Relaxed structures from a DFT study of the Σ51 (117)[1-10] symmetric tilt grain boundary in diamond-cubic C

They can include metastable forms and reference structures, such as a clean host or a free molecule. Learned potentials proposed many of the starting structures, and made any amorphous part.

One form of the boundary (C168), relaxed in r2SCAN:
168
Lattice="5.0347 0 0 1.2587 8.9886 0 0 0 21.4865" pbc="T T T"
C 0.539 0.59 0.235
C 3.044 0.593 0.241
C 1.767 5.666 0.3
C 4.271 5.662 0.307
C 0.522 3.039 0.688
C 3.025 3.043 0.694
C 1.79 8.155 0.824
C 4.292 8.154 0.827
C 5.544 5.479 1.147
C 3.015 5.497 1.194
C 0.539 1.645 1.357
C 3.041 1.646 1.363
C 3.037 7.981 1.724
C 5.556 7.975 1.657
C 3.025 4.089 1.82
C 5.554 4.082 1.807
C 4.314 1.484 2.214
C 5.537 6.53 2.218
C 1.793 1.453 2.273
C 3.014 6.582 2.325
C 1.77 3.901 2.71
C 4.293 3.929 2.678
C 4.299 0.061 2.76
C 1.779 0.029 2.908
C 1.702 6.38 3.142
C 4.318 6.387 3.122
C 1.817 2.488 3.425
C 4.336 2.569 3.356
C 1.7 8.834 3.723
C 4.369 8.856 3.714
C 1.744 4.985 3.778
C 4.283 4.997 3.765
C 1.288 7.415 4.215
C 4.638 7.434 4.182
C 0.546 2.35 4.296
C 3.148 2.36 4.304
C 3.015 4.872 4.63
C 5.522 4.84 4.656
C 0.166 0.907 4.801
C 3.509 0.916 4.817
C 0.633 3.492 5.412
C 3.17 3.512 5.409
C 4.199 6.891 5.549
C 1.605 6.864 5.578
C 2.798 5.984 5.663
C 5.282 5.905 5.766
C 0.591 0.553 6.24
C 3.187 0.561 6.261
C 1.981 3.584 6.323
C 4.496 3.569 6.344
C 1.847 7.941 6.636
C 4.387 7.947 6.639
C 1.913 1.07 6.951
C 2.229 5.032 6.985
C 4.74 5.015 6.998
C 4.435 1.056 7.059
C 1.963 2.541 7.478
C 4.481 2.534 7.507
C 3.161 7.818 7.506
C 5.681 7.814 7.532
C 0.885 5.229 7.894
C 3.4 5.232 7.882
C 4.443 0.146 8.242
C 1.92 0.157 8.196
C 0.732 2.751 8.392
C 3.242 2.751 8.389
C 3.264 6.661 8.531
C 5.782 6.657 8.541
C 0.693 0.324 9.048
C 3.198 0.325 9.044
C 0.807 4.174 9.026
C 3.317 4.179 9.017
C 2.003 6.826 9.431
C 4.515 6.825 9.428
C 0.721 1.738 9.589
C 3.231 1.74 9.582
C 2.045 4.36 9.91
C 4.551 4.357 9.903
C 1.987 8.225 10.118
C 4.494 8.224 10.112
C 4.498 1.917 10.446
C 1.994 1.919 10.451
C 4.52 5.768 10.545
C 2.008 5.772 10.552
C 4.527 3.322 11.043
C 3.249 8.395 10.984
C 5.754 8.398 10.978
C 2.023 3.326 11.051
C 3.268 5.945 11.437
C 5.772 5.95 11.431
C 2.001 0.835 11.57
C 4.503 0.833 11.567
C 0.749 3.51 11.89
C 3.278 3.492 11.937
C 3.252 7.343 12.106
C 5.755 7.343 12.1
C 0.738 1.014 12.401
C 3.257 1.008 12.468
C 0.74 4.907 12.551
C 3.269 4.9 12.564
C 0.756 2.459 12.962
C 1.979 7.505 12.957
C 4.501 7.536 13.017
C 3.28 2.406 13.069
C 2 5.059 13.422
C 4.523 5.088 13.453
C 1.994 8.928 13.503
C 4.514 8.96 13.651
C 1.976 2.602 13.866
C 4.591 2.608 13.886
C 1.957 6.42 14.099
C 4.476 6.501 14.168
C 1.924 0.132 14.457
C 4.593 0.154 14.466
C 2.01 3.992 14.508
C 4.549 4.004 14.522
C 1.655 1.555 14.925
C 5.005 1.574 14.959
C 3.145 6.628 15.048
C 5.747 6.639 15.039
C 0.771 4.148 15.4
C 3.278 4.116 15.373
C 6.127 8.082 15.545
C 2.785 8.073 15.561
C 3.123 5.477 16.152
C 5.661 5.497 16.155
C 2.095 2.097 16.292
C 4.688 2.124 16.321
C 3.495 3.005 16.406
C 1.011 3.083 16.509
C 3.106 8.428 17.004
C 5.702 8.436 16.983
C 1.797 5.419 17.087
C 4.312 5.405 17.066
C 1.907 1.042 17.382
C 4.447 1.048 17.38
C 1.553 3.974 17.742
C 4.064 3.956 17.728
C 4.38 7.918 17.694
C 1.858 7.933 17.802
C 3.132 1.171 18.249
C 4.33 6.448 18.222
C 0.613 1.174 18.275
C 1.812 6.455 18.25
C 2.894 3.756 18.625
C 5.408 3.759 18.637
C 4.374 8.832 18.939
C 1.85 8.843 18.985
C 3.051 6.237 19.132
C 5.561 6.238 19.135
C 0.512 2.332 19.284
C 3.029 2.328 19.275
C 2.976 4.81 19.76
C 5.486 4.815 19.769
C 3.095 8.664 19.787
C 5.6 8.665 19.791
C 1.778 2.164 20.171
C 4.291 2.163 20.175
C 3.062 7.249 20.325
C 5.572 7.251 20.332
C 1.743 4.632 20.646
C 4.248 4.629 20.653
C 1.8 0.765 20.856
C 4.306 0.764 20.861
C 1.796 7.072 21.189
C 4.299 7.07 21.194
C 1.773 3.221 21.289
C 4.285 3.216 21.295

One form of the boundary (C168), relaxed in r2SCAN:
168
Lattice="5.0347 0 0 -1.2587 8.9886 0 0 0 21.6468" pbc="T T T"
C 0.629 8.896 0.416
C 3.148 8.898 0.413
C 0.628 5.048 0.527
C 3.149 5.056 0.52
C 1.889 2.342 0.834
C 4.405 2.347 0.837
C 0.626 7.497 1.109
C 3.151 7.5 1.105
C -0.635 4.878 1.39
C 1.895 4.869 1.365
C 1.889 0.941 1.531
C 4.406 0.943 1.53
C 1.895 3.453 1.879
C 4.399 3.458 1.886
C -0.63 7.319 2.032
C 1.89 7.308 1.979
C 0.63 0.783 2.428
C 3.148 0.775 2.421
C -0.631 5.898 2.641
C 1.89 5.858 2.561
C 0.631 3.304 2.671
C 3.146 3.266 2.712
C 1.889 8.365 3.112
C -0.629 8.349 3.237
C 0.63 1.986 3.315
C 3.147 1.92 3.417
C 3.112 5.646 3.505
C 0.665 5.655 3.501
C 0.636 4.187 3.92
C 3.141 4.168 3.933
C 0.714 8.117 4.083
C 3.063 8.114 4.083
C 1.843 2.101 4.203
C 4.452 2.103 4.201
C 1.879 3.638 4.625
C 4.415 3.647 4.623
C 0.987 6.676 4.648
C 2.789 6.673 4.648
C 1.513 1.259 5.377
C 4.78 1.258 5.375
C 0.992 8.94 5.381
C 2.784 8.938 5.38
C 1.878 3.648 6.131
C 4.415 3.639 6.128
C 0.282 6.691 6.101
C 3.493 6.687 6.101
C 1.84 2.103 6.553
C 4.452 2.1 6.55
C 0.63 8.119 6.674
C 3.145 8.118 6.675
C 0.623 4.191 6.833
C 3.152 4.169 6.82
C 3.181 5.649 7.248
C 3.146 1.915 7.333
C 0.594 5.66 7.251
C 0.628 1.992 7.443
C 1.888 8.293 7.605
C -0.63 8.431 7.569
C 3.147 3.265 8.042
C 0.628 3.309 8.083
C 1.89 5.891 8.123
C -0.632 5.869 8.184
C 0.629 0.802 8.35
C 3.146 0.758 8.315
C -0.631 7.329 8.749
C 1.889 7.3 8.76
C 1.895 3.456 8.872
C 4.397 3.458 8.873
C 1.894 0.944 9.227
C 4.399 0.944 9.226
C -0.636 4.875 9.386
C 1.894 4.874 9.367
C 0.628 7.499 9.65
C 3.148 7.5 9.651
C 1.893 2.345 9.923
C 4.399 2.347 9.919
C 0.629 5.05 10.228
C 3.147 5.057 10.234
C 0.632 8.899 10.342
C 3.143 8.898 10.343
C 0.624 2.515 10.78
C 3.151 2.521 10.787
C 0.627 6.472 10.795
C 3.148 6.473 10.798
C 0.628 0.091 11.236
C 3.147 0.092 11.239
C 0.627 3.933 11.343
C 3.148 3.941 11.351
C -0.629 6.642 11.66
C 1.887 6.647 11.657
C 0.625 1.489 11.929
C 3.15 1.492 11.932
C 1.881 4.12 12.188
C 4.411 4.111 12.213
C -0.63 8.046 12.353
C 1.887 8.048 12.354
C -0.623 5.531 12.709
C 1.881 5.535 12.702
C 1.886 1.68 12.802
C 4.406 1.67 12.855
C 0.628 8.214 13.244
C 3.146 8.206 13.251
C 1.886 3.131 13.384
C 4.407 3.09 13.464
C 0.63 5.722 13.535
C 3.145 5.684 13.494
C 1.887 0.624 13.935
C 4.405 0.639 14.061
C 3.146 7.003 14.139
C 0.629 7.069 14.24
C 0.664 3.342 14.328
C 3.111 3.334 14.325
C 3.14 4.802 14.743
C 0.635 4.82 14.757
C 0.713 0.874 14.906
C 3.062 0.872 14.906
C -0.676 6.886 15.025
C 1.933 6.888 15.027
C -0.639 5.341 15.446
C 1.897 5.35 15.449
C 0.987 2.316 15.472
C 2.789 2.312 15.471
C 2.784 0.049 16.204
C 0.992 0.051 16.203
C -1.004 7.731 16.198
C 2.263 7.73 16.2
C 0.283 2.302 16.924
C 3.494 2.298 16.925
C -0.639 5.35 16.952
C 1.898 5.34 16.954
C -0.676 6.888 17.374
C 1.936 6.886 17.376
C 0.631 0.871 17.498
C 3.146 0.869 17.498
C 0.624 4.82 17.643
C 3.153 4.798 17.656
C 0.595 3.339 18.071
C 3.182 3.329 18.074
C 0.63 7.074 18.156
C 3.148 6.997 18.266
C 4.406 0.558 18.392
C 1.888 0.696 18.428
C 1.886 3.098 18.947
C 0.629 5.724 18.865
C 3.148 5.68 18.906
C 4.408 3.12 19.008
C 0.63 8.231 19.138
C 3.147 8.187 19.173
C 1.887 1.689 19.583
C 4.407 1.66 19.572
C -0.621 5.531 19.697
C 1.881 5.533 19.695
C -0.623 8.045 20.05
C 1.882 8.045 20.05
C 1.882 4.114 20.19
C 4.412 4.113 20.209
C 0.628 1.489 20.475
C 3.148 1.49 20.473
C -0.623 6.642 20.742
C 1.883 6.644 20.746
C 0.629 3.932 21.057
C 3.147 3.939 21.051
C 0.633 0.091 21.166
C 3.144 0.09 21.166
C 0.628 2.516 21.622
C 3.149 2.517 21.618
C 0.625 6.468 21.61
C 3.152 6.474 21.603

One form of the boundary (C168), relaxed in r2SCAN:
168
Lattice="5.0347 0 0 1.2587 8.9886 0 0 0 21.4671" pbc="T T T"
C 2.619 1.262 0.421
C 5.138 1.261 0.422
C 1.337 6.397 0.507
C 3.863 6.399 0.509
C 2.598 3.715 0.85
C 5.124 3.715 0.852
C 1.369 8.838 1.055
C 3.887 8.839 1.056
C 2.592 6.218 1.366
C 5.114 6.22 1.371
C 2.614 2.318 1.545
C 5.134 2.317 1.546
C 2.587 4.806 1.913
C 5.114 4.806 1.913
C 2.635 8.656 1.939
C 5.157 8.655 1.937
C 3.876 2.148 2.441
C 1.357 2.154 2.447
C 2.586 7.229 2.557
C 5.108 7.229 2.559
C 3.848 4.629 2.719
C 1.326 4.644 2.758
C 1.414 0.714 3.083
C 3.932 0.71 3.076
C 3.826 7.01 3.438
C 1.33 3.328 3.465
C 3.85 3.315 3.452
C 1.307 7.013 3.463
C 3.827 5.552 3.89
C 0.176 0.492 3.966
C 2.7 0.484 3.962
C 1.307 5.567 3.991
C 2.593 3.492 4.326
C 5.098 3.498 4.339
C 1.278 8.024 4.616
C 3.796 8.022 4.603
C 2.594 5.067 4.686
C 5.035 5.07 4.707
C 0.517 1.285 5.198
C 3.065 1.275 5.185
C 2.695 2.56 5.455
C 5.219 2.582 5.479
C 2.48 7.969 5.533
C 4.981 7.963 5.538
C 2.902 5.41 6.136
C 4.604 5.411 6.156
C 1.036 0.342 6.276
C 3.548 0.335 6.278
C 2.506 6.847 6.649
C 4.94 6.849 6.664
C 2.582 2.967 6.754
C 4.967 2.969 6.764
C 2.333 0.505 7.171
C 4.845 0.495 7.166
C 2.51 4.371 7.231
C 4.931 4.373 7.254
C 1.184 6.993 7.535
C 3.698 7.069 7.597
C 2.434 1.904 7.797
C 4.934 1.9 7.803
C 1.197 4.576 8.085
C 3.711 4.549 8.181
C 6.16 8.408 8.244
C 3.64 8.433 8.272
C 1.168 2.078 8.663
C 3.685 2.066 8.686
C 1.185 5.975 8.702
C 3.698 5.985 8.736
C 2.393 8.593 9.14
C 4.919 8.592 9.14
C 1.178 3.501 9.24
C 3.692 3.491 9.28
C 2.431 6.157 9.602
C 4.954 6.157 9.599
C 1.158 1.01 9.774
C 3.681 1.006 9.781
C 2.43 3.673 10.128
C 4.957 3.674 10.125
C 2.41 7.55 10.269
C 4.933 7.549 10.268
C 2.417 1.182 10.645
C 4.937 1.186 10.645
C 2.43 5.1 10.72
C 4.953 5.103 10.715
C 2.431 2.59 11.242
C 4.956 2.592 11.241
C 1.156 7.728 11.156
C 3.674 7.726 11.154
C 1.169 5.274 11.586
C 3.695 5.273 11.583
C 2.406 0.15 11.79
C 4.925 0.15 11.789
C 1.179 2.769 12.104
C 3.701 2.771 12.1
C 1.159 6.672 12.279
C 3.679 6.671 12.279
C 1.179 4.183 12.646
C 3.706 4.183 12.646
C 1.137 0.334 12.671
C 3.659 0.333 12.672
C 2.417 6.84 13.174
C 4.937 6.834 13.18
C 1.186 1.759 13.292
C 3.708 1.759 13.291
C 4.968 4.345 13.491
C 2.445 4.36 13.452
C 2.361 8.279 13.81
C 4.88 8.275 13.817
C 2.468 1.979 14.171
C 4.986 1.976 14.197
C 2.444 5.674 14.185
C 4.964 5.661 14.199
C 2.467 3.437 14.623
C 4.986 3.422 14.724
C 3.594 8.505 14.696
C 6.117 8.497 14.699
C 1.196 5.49 15.072
C 3.7 5.496 15.059
C 2.497 0.967 15.336
C 5.015 0.964 15.349
C 1.258 3.919 15.441
C 3.7 3.921 15.419
C 3.228 7.714 15.918
C 5.777 7.704 15.932
C 1.074 6.406 16.212
C 3.598 6.429 16.188
C 1.312 1.026 16.271
C 3.813 1.02 16.267
C 1.689 3.578 16.89
C 3.392 3.579 16.869
C 5.257 8.646 17.01
C 2.746 8.653 17.012
C 1.354 2.139 17.398
C 3.788 2.142 17.382
C 1.327 6.019 17.498
C 3.711 6.022 17.488
C 1.448 8.493 17.9
C 3.961 8.484 17.905
C 1.362 4.616 17.988
C 3.783 4.617 17.965
C 2.595 1.919 18.331
C 5.109 1.996 18.268
C 1.359 7.088 18.537
C 3.859 7.085 18.53
C 5.097 4.413 18.819
C 2.582 4.44 18.914
C 0.133 0.581 18.978
C 2.653 0.555 19.006
C 5.108 3.014 19.436
C 2.608 6.922 19.419
C 5.125 6.911 19.397
C 2.596 3.004 19.469
C 1.375 0.397 19.874
C 3.9 0.395 19.873
C 2.601 5.497 20.014
C 5.115 5.487 19.974
C 1.339 2.832 20.332
C 3.863 2.832 20.335
C 2.612 7.983 20.515
C 5.135 7.979 20.507
C 1.336 5.314 20.858
C 3.864 5.316 20.861
C 1.36 1.439 21.001
C 3.884 1.439 21.003
C 1.34 3.886 21.449
C 1.357 7.803 21.379
C 3.876 7.807 21.378
C 3.864 3.888 21.454

The cleaved cell (C168), relaxed in r2SCAN:
168
Lattice="5.0347 0 0 1.2587 8.9886 0 0 0 34.4865" pbc="T T F"
C 0.734 0.489 6.849
C 3.252 0.482 6.845
C 2.49 3.702 7.107
C 4.016 3.701 7.108
C 1.995 8.117 7.133
C 4.509 8.112 7.133
C 1.997 1.081 7.421
C 4.507 1.074 7.423
C 2.049 4.897 7.618
C 4.458 4.896 7.619
C 2.015 2.525 7.945
C 4.49 2.522 7.947
C 3.252 7.827 7.91
C 5.77 7.793 7.892
C 0.736 5.189 8.318
C 3.253 5.385 8.323
C 1.993 0.166 8.694
C 4.51 0.151 8.694
C 0.735 2.753 8.823
C 3.253 2.719 8.918
C 5.77 6.649 8.941
C 3.252 6.718 8.974
C 0.733 0.325 9.515
C 3.252 0.323 9.518
C 0.737 4.157 9.494
C 3.254 4.171 9.526
C 1.988 6.843 9.865
C 4.517 6.841 9.863
C 0.734 1.738 10.049
C 3.254 1.728 10.083
C 1.998 4.359 10.377
C 4.511 4.357 10.374
C 1.986 8.225 10.579
C 4.514 8.222 10.576
C 1.996 1.916 10.924
C 4.51 1.916 10.924
C 1.994 5.781 10.999
C 4.513 5.776 10.994
C 3.253 8.393 11.443
C 5.761 8.399 11.446
C 2.002 3.324 11.522
C 4.511 3.321 11.518
C 3.26 5.951 11.888
C 5.764 5.956 11.885
C 1.998 0.831 12.038
C 4.507 0.832 12.039
C 0.735 3.51 12.361
C 3.264 3.492 12.405
C 3.25 7.343 12.565
C 5.754 7.344 12.564
C 0.736 1.011 12.871
C 3.254 1.007 12.934
C 0.733 4.911 13.01
C 3.261 4.903 13.022
C 0.747 2.458 13.431
C 1.977 7.505 13.42
C 3.27 2.406 13.536
C 4.498 7.536 13.479
C 1.994 5.062 13.882
C 4.516 5.09 13.914
C 1.991 8.927 13.97
C 4.51 8.96 14.116
C 1.968 2.602 14.332
C 4.583 2.608 14.352
C 1.953 6.421 14.562
C 4.471 6.502 14.631
C 1.92 0.132 14.924
C 4.589 0.154 14.931
C 2.004 3.994 14.971
C 4.543 4.005 14.984
C 1.649 1.555 15.391
C 4.998 1.574 15.425
C 3.141 6.629 15.511
C 5.743 6.64 15.502
C 3.272 4.119 15.837
C 0.765 4.151 15.863
C 2.78 8.073 16.025
C 6.122 8.081 16.008
C 3.118 5.478 16.616
C 5.655 5.498 16.619
C 2.088 2.099 16.758
C 4.681 2.126 16.786
C 3.489 3.006 16.87
C 1.004 3.085 16.974
C 5.696 8.435 17.445
C 4.308 5.406 17.531
C 3.1 8.428 17.467
C 1.792 5.421 17.552
C 1.901 1.043 17.846
C 4.441 1.049 17.844
C 1.548 3.976 18.208
C 4.059 3.959 18.194
C 4.375 7.918 18.156
C 1.852 7.932 18.264
C 0.607 1.175 18.739
C 3.127 1.171 18.713
C 4.325 6.448 18.686
C 1.807 6.455 18.715
C 2.89 3.759 19.092
C 5.404 3.762 19.104
C 1.843 8.841 19.446
C 4.368 8.831 19.4
C 3.047 6.238 19.597
C 5.556 6.239 19.602
C 0.506 2.334 19.749
C 3.025 2.33 19.739
C 2.973 4.814 20.229
C 5.482 4.819 20.238
C 3.09 8.661 20.244
C 5.593 8.663 20.253
C 1.773 2.165 20.634
C 4.285 2.164 20.641
C 3.058 7.247 20.788
C 5.567 7.252 20.799
C 1.74 4.637 21.116
C 4.245 4.633 21.125
C 1.793 0.759 21.307
C 4.299 0.761 21.321
C 1.794 7.073 21.654
C 4.292 7.068 21.663
C 1.769 3.227 21.752
C 4.281 3.222 21.763
C 0.538 0.586 22.173
C 3.028 0.587 22.182
C 1.766 5.676 22.261
C 4.269 5.667 22.273
C 0.523 3.044 22.64
C 3.015 3.049 22.644
C 4.284 8.147 22.781
C 1.79 8.153 22.773
C 5.55 5.487 23.116
C 3.011 5.506 23.162
C 0.534 1.639 23.284
C 3.017 1.641 23.289
C 5.558 7.964 23.599
C 3.027 7.981 23.693
C 3.016 4.103 23.78
C 5.559 4.096 23.767
C 4.293 1.468 24.096
C 1.773 1.453 24.228
C 5.554 6.534 24.2
C 3.019 6.589 24.315
C 4.291 3.951 24.608
C 4.293 0.042 24.669
C 1.77 3.898 24.702
C 1.771 0.038 24.879
C 1.716 6.372 25.149
C 4.341 6.416 25.105
C 4.288 2.546 25.162
C 1.769 2.491 25.402
C 4.302 5.049 25.724
C 1.692 8.853 25.677
C 4.369 8.86 25.674
C 1.763 4.925 25.837
C 0.418 2.333 26.194
C 3.118 2.344 26.193
C 1.332 7.478 26.213
C 4.724 7.492 26.209
C 3.59 0.967 26.598
C 4.982 0.961 26.598
C 3.077 4.837 26.697
C 5.504 4.781 26.709
C 4.973 3.433 27.109
C 3.587 3.454 27.119
C 3.037 6.14 27.528
C 1.729 6.76 27.477
C 4.328 6.788 27.482
C 5.536 5.98 27.642
